Relaxed structures: I4/mmm Bi2O2Se(101) on Fm-3m CaF2(111)

2 cells of Bi2O2Se(101) on 4 of CaF2(111), with [010] along [10-1]; the film is strained by +3.6% and −1.2% in the plane and −0.6% along its normal. The learned potential PET-MAD placed the film on the substrate, for up to three pairs of terminations. DFT then relaxed up to 6 Å on each side of the interface, with the rest of the substrate held and the rest of the film rigid, and the same atoms of each slab alone.

The strained slab of I4/mmm Bi2O2Se(101) alone (24 Bi, 24 O and 12 Se atoms), relaxed in r2SCAN+rVV10:
60
Lattice="3.8374 0 0 0 13.293 0 0 0 33.6" pbc="T T F"
Bi 1.564 1.542 6.499
Bi 3.483 8.187 6.5
O 3.484 0.275 6.699
O 1.565 6.921 6.699
Se 3.481 3.453 7.589
Se 1.562 10.1 7.589
O 1.564 0.661 8.492
O 3.483 7.307 8.492
Bi 1.565 6.144 8.723
Bi 3.483 12.791 8.723
Bi 1.573 2.499 10.063
Bi 3.492 9.146 10.063
O 3.485 1.15 10.351
O 1.565 7.796 10.351
Se 3.482 4.679 11.304
Se 1.563 11.325 11.304
O 1.567 1.761 12.205
O 3.485 8.408 12.205
Bi 3.489 0.538 12.608
Bi 1.57 7.185 12.608
Bi 1.571 3.597 13.635
Bi 3.49 10.243 13.635
O 3.487 2.354 14.039
O 1.568 9 14.039
Se 3.482 5.975 14.96
Se 1.563 12.621 14.96
O 1.567 2.98 15.886
O 3.485 9.627 15.886
Bi 3.489 1.758 16.288
Bi 1.57 8.404 16.288
Bi 1.571 4.816 17.315
Bi 3.49 11.462 17.315
O 3.487 3.573 17.719
O 1.568 10.219 17.719
Se 1.563 0.547 18.64
Se 3.482 7.194 18.64
O 1.567 4.199 19.566
O 3.485 10.846 19.566
Bi 3.489 2.977 19.969
Bi 1.57 9.623 19.969
Bi 1.571 6.035 20.996
Bi 3.49 12.682 20.996
O 3.487 4.792 21.4
O 1.568 11.439 21.4
Se 1.563 1.767 22.321
Se 3.482 8.413 22.321
O 1.57 5.378 23.243
O 3.489 12.025 23.243
Bi 3.498 4.049 23.543
Bi 1.579 10.696 23.543
Bi 3.486 0.414 24.864
Bi 1.567 7.061 24.864
O 3.488 5.861 25.089
O 1.569 12.507 25.089
Se 1.577 3.041 25.964
Se 3.496 9.688 25.964
O 1.568 6.246 26.895
O 3.486 12.892 26.895
Bi 3.47 4.98 27.079
Bi 1.551 11.627 27.079
